Relaxed structures from a DFT study of interstitial Ni at the Ga core of the 30° Shockley partial in GaAs (F-43m)

They can include metastable forms and reference structures, such as a clean host or a free molecule. Learned potentials proposed many of the starting structures, and made any amorphous part.

The defect in the dipole's cell (As288Ga288Ni), relaxed in r2SCAN:
577
Lattice="21.4436 -19.6645 0.9696 20.3312 19.6645 -0.8532 0 0 16.0337" pbc="T T T"
As 12.497 9.403 -0.354
Ga 28.724 10.228 -0.289
As 17.198 6.133 -0.182
As 24.152 6.13 -0.155
Ga 19.518 6.942 -0.151
Ga 26.459 6.941 -0.211
As 19.49 9.395 -0.163
As 26.428 9.392 -0.212
Ga 14.831 10.215 -0.231
Ga 21.806 10.21 -0.158
As 14.857 12.675 -0.203
Ga 24.116 13.481 -0.151
Ga 17.264 3.682 -0.118
As 21.806 12.664 -0.123
Ga 17.188 13.488 -0.131
As 24.139 15.934 -0.076
Ga 22.03 0.396 0.042
As 17.252 15.944 -0.047
Ga 19.582 16.779 -0.021
As 12.972 -0.456 0.142
Ga 15.217 0.414 0.054
Ga 12.991 -2.917 0.288
Ga 26.863 -2.896 0.259
As 29.299 -6.95 0.413
As 31.662 -3.624 0.433
Ga 10.732 -6.303 0.469
Ga 31.632 -6.096 0.519
As 10.76 -3.895 0.476
As 8.394 -7.004 0.595
Ga 6.101 -2.899 0.719
Ga 34.007 -2.817 0.871
As 6.141 -0.425 0.859
Ga 3.903 0.444 0.965
As 41.22 -0.422 1.096
Ga 38.928 0.411 1.154
As 4.22 2.885 1.204
As 34.158 -0.371 1.276
Ga 6.582 3.686 1.268
As 6.638 6.142 1.371
Ga 34.487 3.745 1.5
As 34.525 6.188 1.531
Ga 8.984 6.925 1.562
Ga 11.333 10.242 1.629
As 11.43 2.808 1.684
As 32.188 2.989 1.668
As 13.692 6.129 1.724
Ga 29.911 7.001 1.667
As 29.893 9.44 1.691
As 9.584 -0.621 1.764
Ga 13.746 3.673 1.799
As 27.62 6.152 1.792
Ga 16.02 6.945 1.807
As 16.003 9.401 1.787
As 22.962 9.393 1.841
Ga 18.328 10.214 1.839
Ga 25.271 10.206 1.801
As 25.264 12.657 1.833
As 18.435 2.857 1.91
As 25.385 2.871 1.902
Ga 20.748 3.671 1.918
Ga 27.681 3.702 1.859
As 20.681 6.124 1.861
Ga 22.992 6.94 1.851
As 18.341 12.67 1.875
Ga 20.66 13.49 1.892
As 23.223 -0.422 2.046
As 30.038 -0.425 1.988
Ga 25.516 0.425 2.007
As 20.711 15.945 1.976
Ga 23.026 16.777 1.957
As 16.28 -0.415 2.114
Ga 11.768 0.395 2.076
Ga 18.578 0.408 2.069
As 18.727 -16.79 2.203
Ga 21.039 -15.959 2.173
As 21.105 -13.504 2.25
As 21.046 -3.686 2.193
Ga 16.413 -2.868 2.218
Ga 23.361 -2.875 2.196
Ga 16.497 -12.67 2.309
Ga 23.425 -12.687 2.262
As 16.503 -10.22 2.334
As 23.449 -10.231 2.291
Ga 18.811 -9.406 2.291
Ga 25.775 -9.421 2.337
As 18.791 -6.953 2.275
As 25.768 -6.966 2.313
Ga 21.103 -6.139 2.26
As 14.12 -3.703 2.307
As 28.058 -3.7 2.305
Ga 30.377 -2.842 2.339
Ga 14.159 -6.157 2.352
Ga 28.097 -6.153 2.391
Ga 9.559 -3.009 2.408
Ga 32.168 0.649 2.375
As 30.452 -10.265 2.491
Ga 11.878 -9.438 2.464
As 11.864 -6.996 2.495
As 32.801 -6.95 2.554
Ga 7.235 -6.198 2.613
As 7.253 -3.754 2.669
Ga 7.495 0.415 2.746
Ga 35.14 -6.155 2.763
As 35.198 -3.697 2.85
Ga 37.551 -2.891 2.939
As 2.833 -0.423 2.974
Ga 0.548 0.421 3.032
As 37.79 -0.437 3.144
Ga 35.507 0.365 3.236
As 7.798 2.827 3.261
As 35.617 2.855 3.454
Ga 10.172 3.584 3.61
As 10.166 6.068 3.598
Ga 33.38 6.99 3.556
Ga 31.084 3.847 3.681
As 31.051 6.263 3.674
Ga 12.496 6.926 3.705
As 12.499 9.399 3.659
Ga 28.737 10.229 3.715
As 14.929 2.853 3.847
As 28.841 2.862 3.841
As 17.192 6.125 3.827
Ga 26.462 6.959 3.8
As 19.491 9.395 3.844
As 26.431 9.408 3.797
Ga 14.83 10.218 3.78
Ga 21.807 10.214 3.849
As 14.851 12.68 3.811
As 21.918 2.852 3.932
Ga 17.256 3.671 3.895
Ga 24.218 3.673 3.906
As 24.159 6.128 3.851
Ga 19.513 6.939 3.857
As 21.817 12.67 3.883
Ga 17.182 13.488 3.883
Ga 24.131 13.492 3.855
As 24.182 15.95 3.928
As 26.629 -0.425 4.049
Ga 22.063 0.401 4.041
Ga 28.914 0.379 4
As 17.238 15.943 3.975
Ga 19.565 16.776 3.995
As 19.768 -0.418 4.064
Ga 15.059 0.409 4.088
As 22.183 -16.782 4.17
Ga 17.578 -15.964 4.227
Ga 24.512 -15.953 4.184
As 17.581 -3.69 4.219
As 24.533 -3.695 4.226
Ga 19.882 -2.87 4.188
As 12.735 -0.435 4.199
As 17.64 -13.505 4.296
As 24.584 -13.499 4.269
Ga 19.949 -12.684 4.263
Ga 26.917 -12.688 4.335
As 19.966 -10.227 4.292
Ga 15.351 -9.411 4.35
Ga 22.283 -9.412 4.291
As 15.33 -6.963 4.34
As 22.267 -6.957 4.274
Ga 17.634 -6.142 4.281
Ga 24.589 -6.149 4.3
Ga 12.944 -2.884 4.3
Ga 26.851 -2.871 4.262
As 13.051 -10.239 4.435
As 26.952 -10.227 4.356
As 29.303 -6.943 4.421
As 31.663 -3.59 4.418
Ga 29.288 -9.415 4.468
Ga 10.673 -6.139 4.486
Ga 31.633 -6.073 4.514
As 10.64 -3.66 4.5
As 8.385 -6.988 4.602
Ga 6.17 -2.899 4.721
As 6.416 -0.436 4.817
Ga 34.045 -2.847 4.858
Ga 4.089 0.418 4.937
Ga 32.26 0.652 4.859
As 41.156 -0.424 5.126
Ga 38.87 0.416 5.197
As 4.249 2.874 5.202
As 34.383 -0.432 5.269
Ga 6.597 3.676 5.261
As 6.648 6.136 5.368
Ga 34.513 3.755 5.478
As 34.536 6.195 5.539
As 32.23 2.979 5.629
Ga 8.989 6.925 5.562
Ga 11.331 10.252 5.632
As 11.388 2.784 5.716
As 13.681 6.11 5.738
Ga 29.902 7.012 5.701
As 29.89 9.448 5.709
Ga 13.726 3.648 5.817
Ga 27.67 3.689 5.822
As 27.616 6.145 5.794
Ga 16.012 6.935 5.816
As 16.001 9.393 5.794
As 22.96 9.392 5.848
Ga 18.327 10.208 5.846
Ga 25.267 10.208 5.81
As 25.257 12.655 5.848
As 18.44 2.857 5.916
As 25.376 2.857 5.914
Ga 20.751 3.671 5.925
As 20.682 6.124 5.867
Ga 22.992 6.941 5.853
As 18.345 12.664 5.88
Ga 20.664 13.488 5.896
As 30.252 -0.349 5.962
Ga 18.596 0.407 6.042
Ga 25.48 0.402 6.038
As 20.719 15.944 5.975
Ga 23.034 16.783 5.951
As 16.305 -0.421 6.061
As 23.192 -0.424 6.076
As 18.717 -16.786 6.217
Ga 21.032 -15.955 6.185
As 21.043 -3.687 6.208
Ga 16.415 -2.873 6.212
Ga 23.354 -2.873 6.209
As 21.102 -13.499 6.26
Ga 16.506 -12.665 6.315
Ga 23.422 -12.676 6.272
As 16.506 -10.216 6.346
As 23.452 -10.221 6.299
Ga 18.814 -9.404 6.302
Ga 25.779 -9.408 6.347
As 18.79 -6.952 6.289
As 25.779 -6.949 6.32
Ga 14.164 -6.16 6.346
Ga 21.102 -6.14 6.272
As 14.123 -3.708 6.285
As 28.079 -3.659 6.3
Ga 30.405 -2.784 6.335
Ga 11.628 0.384 6.273
Ga 11.878 -9.441 6.438
As 11.867 -7 6.435
Ga 28.108 -6.123 6.393
As 30.455 -10.265 6.496
As 32.794 -6.937 6.557
Ga 7.229 -6.209 6.631
Ga 9.525 -3.006 6.625
As 7.227 -3.77 6.714
Ga 35.134 -6.15 6.781
As 35.179 -3.691 6.881
As 2.871 -0.415 6.914
Ga 7.351 0.435 6.947
Ga 37.53 -2.879 6.959
Ga 0.581 0.422 6.991
As 37.715 -0.419 7.197
As 9.518 -0.613 7.255
Ga 35.424 0.443 7.321
As 7.76 2.854 7.289
As 35.604 2.902 7.472
Ga 10.15 3.602 7.633
As 10.157 6.08 7.609
Ga 33.374 6.998 7.562
Ga 31.085 3.743 7.658
As 31.069 6.193 7.669
Ga 12.492 6.931 7.712
As 12.498 9.404 7.662
Ga 28.724 10.231 7.725
As 28.815 2.894 7.831
As 17.198 6.132 7.835
Ga 26.454 6.952 7.801
As 26.425 9.4 7.802
Ga 14.832 10.214 7.787
As 14.858 12.675 7.815
Ga 28.999 0.448 7.913
As 14.951 2.851 7.854
As 21.914 2.851 7.943
Ga 17.264 3.682 7.9
Ga 24.214 3.681 7.907
As 24.15 6.132 7.858
Ga 19.518 6.942 7.866
As 19.491 9.395 7.854
Ga 21.806 10.211 7.858
As 21.807 12.665 7.894
Ga 17.189 13.488 7.886
Ga 24.116 13.481 7.867
As 24.139 15.935 7.942
As 26.703 -0.409 8.024
As 17.253 15.943 7.972
Ga 19.583 16.779 7.998
As 19.725 -0.415 8.083
Ga 15.218 0.413 8.071
Ga 22.027 0.398 8.064
As 22.192 -16.783 8.171
Ga 17.582 -15.957 8.242
Ga 24.521 -15.955 8.182
As 17.566 -3.684 8.23
As 24.546 -3.685 8.232
Ga 19.872 -2.866 8.199
As 12.972 -0.456 8.159
As 17.641 -13.5 8.307
As 24.588 -13.5 8.269
Ga 19.951 -12.681 8.274
Ga 26.923 -12.697 8.336
As 19.971 -10.225 8.301
Ga 22.287 -9.408 8.301
As 22.275 -6.953 8.282
Ga 17.623 -6.138 8.291
Ga 24.596 -6.141 8.308
Ga 12.991 -2.917 8.305
Ga 26.865 -2.86 8.266
As 13.031 -10.216 8.444
As 26.953 -10.233 8.361
Ga 15.34 -9.409 8.359
As 15.316 -6.957 8.352
As 29.298 -6.942 8.425
As 31.644 -3.587 8.428
Ga 29.287 -9.415 8.472
Ga 10.732 -6.302 8.485
Ga 31.626 -6.071 8.522
As 10.76 -3.894 8.493
As 8.394 -7.001 8.61
Ga 6.102 -2.899 8.737
Ga 34.003 -2.811 8.878
As 6.141 -0.425 8.876
Ga 3.902 0.444 8.983
As 41.224 -0.422 9.116
Ga 38.934 0.412 9.176
As 4.22 2.886 9.221
As 34.179 -0.367 9.278
Ga 6.582 3.687 9.285
As 6.638 6.143 9.388
Ga 34.495 3.751 9.511
As 34.53 6.194 9.547
Ga 8.984 6.927 9.576
Ga 11.331 10.25 9.639
As 11.43 2.808 9.701
As 32.191 3.014 9.671
As 13.692 6.129 9.741
Ga 29.911 7.011 9.68
As 29.894 9.448 9.706
As 9.584 -0.62 9.781
Ga 13.746 3.674 9.816
Ga 27.682 3.717 9.843
As 27.62 6.164 9.796
Ga 16.02 6.946 9.824
As 16.003 9.402 9.804
Ga 25.272 10.206 9.82
As 18.436 2.857 9.928
As 25.385 2.893 9.921
Ga 20.748 3.672 9.936
As 20.682 6.124 9.878
Ga 22.992 6.942 9.866
As 22.962 9.394 9.858
Ga 18.328 10.214 9.856
As 18.341 12.67 9.893
As 25.264 12.657 9.851
Ga 20.66 13.489 9.91
As 30.053 -0.418 9.962
Ga 25.514 0.453 9.985
As 20.711 15.945 9.994
Ga 23.026 16.777 9.975
As 16.281 -0.415 10.132
As 23.228 -0.415 10.066
Ga 11.768 0.395 10.093
Ga 18.58 0.409 10.089
As 18.729 -16.788 10.223
Ga 21.041 -15.957 10.191
As 21.053 -3.681 10.212
Ga 16.414 -2.867 10.235
Ga 23.369 -2.869 10.219
As 21.106 -13.503 10.267
Ga 16.501 -12.666 10.325
Ga 23.426 -12.685 10.279
As 23.451 -10.229 10.308
Ga 18.814 -9.403 10.307
As 18.794 -6.95 10.292
As 25.77 -6.961 10.329
Ga 21.106 -6.135 10.277
As 14.121 -3.702 10.324
As 28.06 -3.688 10.311
Ga 32.182 0.666 10.329
As 16.505 -10.216 10.35
Ga 25.776 -9.417 10.353
Ga 14.16 -6.155 10.368
Ga 28.098 -6.144 10.403
Ga 9.559 -3.008 10.424
Ga 30.378 -2.834 10.364
As 30.452 -10.262 10.505
Ga 11.88 -9.435 10.48
As 11.865 -6.993 10.511
As 32.796 -6.94 10.561
Ga 7.236 -6.198 10.63
As 7.253 -3.754 10.686
Ga 35.136 -6.151 10.777
Ga 7.495 0.415 10.763
As 35.191 -3.693 10.862
Ga 37.546 -2.89 10.954
As 2.833 -0.423 10.992
Ga 0.548 0.421 11.052
As 37.785 -0.436 11.162
Ga 35.5 0.365 11.259
As 7.798 2.828 11.277
As 35.612 2.856 11.47
Ga 10.172 3.586 11.627
As 10.166 6.07 11.614
Ga 33.386 6.999 11.572
Ga 31.093 3.874 11.688
As 31.056 6.283 11.687
Ga 12.495 6.929 11.719
As 12.497 9.402 11.671
Ga 28.738 10.229 11.733
As 28.845 2.914 11.828
As 17.192 6.126 11.844
Ga 26.467 6.954 11.818
As 26.434 9.405 11.814
Ga 14.828 10.22 11.796
As 14.848 12.683 11.826
Ga 28.945 0.454 11.929
As 14.93 2.854 11.864
As 21.919 2.853 11.95
Ga 17.256 3.672 11.912
Ga 24.215 3.684 11.927
As 24.159 6.136 11.869
Ga 19.514 6.94 11.875
As 19.492 9.395 11.862
Ga 21.808 10.213 11.867
As 21.818 12.67 11.901
Ga 17.18 13.489 11.9
Ga 24.131 13.49 11.873
As 24.182 15.949 11.946
As 26.586 -0.456 12.033
As 17.234 15.944 11.991
Ga 19.562 16.776 12.011
As 19.773 -0.415 12.082
Ga 15.06 0.41 12.105
Ga 22.071 0.402 12.065
As 22.183 -16.783 12.189
Ga 17.575 -15.965 12.244
Ga 24.512 -15.953 12.201
As 17.583 -3.688 12.236
As 24.539 -3.704 12.247
Ga 19.885 -2.867 12.205
As 12.735 -0.435 12.216
As 17.638 -13.506 12.313
As 24.584 -13.499 12.286
Ga 19.948 -12.685 12.28
As 19.965 -10.229 12.309
Ga 22.281 -9.415 12.308
As 22.266 -6.961 12.291
Ga 24.587 -6.155 12.32
Ga 17.636 -6.139 12.297
Ga 12.944 -2.883 12.317
Ga 26.863 -2.886 12.285
Ga 26.916 -12.687 12.351
As 26.952 -10.227 12.371
Ga 15.354 -9.407 12.366
As 15.332 -6.96 12.357
As 29.301 -6.942 12.434
As 31.66 -3.595 12.439
As 13.055 -10.232 12.452
Ga 29.287 -9.413 12.482
Ga 10.674 -6.139 12.503
Ga 31.632 -6.076 12.528
As 10.64 -3.66 12.517
As 8.386 -6.988 12.62
Ga 6.171 -2.9 12.738
As 6.416 -0.437 12.834
Ga 32.233 0.667 12.797
Ga 34.037 -2.846 12.872
Ga 4.09 0.417 12.955
As 41.15 -0.424 13.144
Ga 38.861 0.414 13.217
As 4.249 2.873 13.219
As 34.347 -0.427 13.28
Ga 6.597 3.676 13.278
As 6.648 6.137 13.384
Ga 34.501 3.75 13.493
As 32.214 2.976 13.638
As 34.533 6.192 13.556
Ga 8.988 6.927 13.578
Ga 11.331 10.25 13.648
As 11.387 2.785 13.732
Ga 29.903 7.009 13.722
As 29.891 9.446 13.729
Ga 13.726 3.649 13.834
Ga 27.674 3.674 13.842
As 13.68 6.112 13.754
As 27.62 6.136 13.813
Ga 16.011 6.936 13.832
As 15.999 9.394 13.809
Ga 25.27 10.202 13.829
Ni 28.044 -0.28 13.931
As 18.441 2.857 13.933
As 25.374 2.866 13.931
Ga 20.752 3.672 13.943
As 20.684 6.124 13.885
Ga 22.994 6.941 13.873
As 22.961 9.392 13.866
Ga 18.326 10.208 13.863
As 18.344 12.665 13.896
As 25.258 12.651 13.865
Ga 20.663 13.488 13.913
Ga 25.49 0.417 14.046
As 20.718 15.944 13.991
Ga 23.034 16.782 13.967
As 16.306 -0.421 14.078
As 23.204 -0.427 14.095
As 30.371 -0.376 14.122
Ga 18.597 0.408 14.058
As 18.713 -16.788 14.235
Ga 21.029 -15.956 14.203
As 21.045 -3.688 14.225
Ga 16.415 -2.872 14.228
Ga 23.359 -2.878 14.227
As 21.1 -13.502 14.277
Ga 16.502 -12.668 14.332
Ga 23.42 -12.679 14.289
As 23.45 -10.225 14.316
Ga 18.812 -9.406 14.319
As 18.789 -6.953 14.306
As 25.779 -6.956 14.338
Ga 21.101 -6.141 14.289
As 14.123 -3.708 14.302
As 28.098 -3.664 14.326
Ga 11.628 0.385 14.289
As 16.504 -10.217 14.363
Ga 25.778 -9.412 14.364
Ga 14.164 -6.16 14.362
Ga 28.11 -6.128 14.413
Ga 30.44 -2.806 14.392
As 30.453 -10.264 14.512
Ga 11.879 -9.442 14.456
As 11.867 -7 14.452
As 32.792 -6.941 14.574
Ga 7.229 -6.21 14.649
Ga 9.526 -3.007 14.642
As 7.227 -3.771 14.732
Ga 35.13 -6.148 14.797
As 35.175 -3.688 14.897
As 2.87 -0.415 14.93
Ga 37.525 -2.878 14.975
Ga 0.58 0.421 15.007
Ga 7.352 0.436 14.964
As 37.694 -0.417 15.213
As 9.518 -0.614 15.272
Ga 35.393 0.441 15.34
As 7.76 2.854 15.306
As 35.592 2.899 15.49
Ga 10.15 3.603 15.649
As 10.157 6.081 15.626
Ga 33.374 6.997 15.58
Ga 31.087 3.732 15.687
As 31.073 6.185 15.688
Ga 12.491 6.931 15.729
As 14.951 2.852 15.87
As 28.811 2.91 15.873
Ga 24.216 3.68 15.928
Ga 29.014 0.48 16.005
As 21.915 2.85 15.96
As 26.684 -0.458 16.051
As 19.726 -0.415 16.099
As 22.191 -16.784 16.187
Ga 24.52 -15.956 16.199
As 17.565 -3.685 16.246
Ga 19.87 -2.867 16.214
Ga 17.573 -15.961 16.259
As 17.636 -13.503 16.324
As 24.587 -13.502 16.286
Ga 19.947 -12.685 16.291
As 19.967 -10.229 16.318
Ga 22.283 -9.415 16.318
As 22.269 -6.962 16.299
Ga 24.59 -6.154 16.324
Ga 17.622 -6.139 16.308
As 24.539 -3.703 16.251
Ga 26.922 -12.699 16.353
As 26.952 -10.236 16.378
Ga 15.34 -9.41 16.376
As 15.315 -6.958 16.369
As 13.03 -10.218 16.461
Ga 29.286 -9.42 16.491
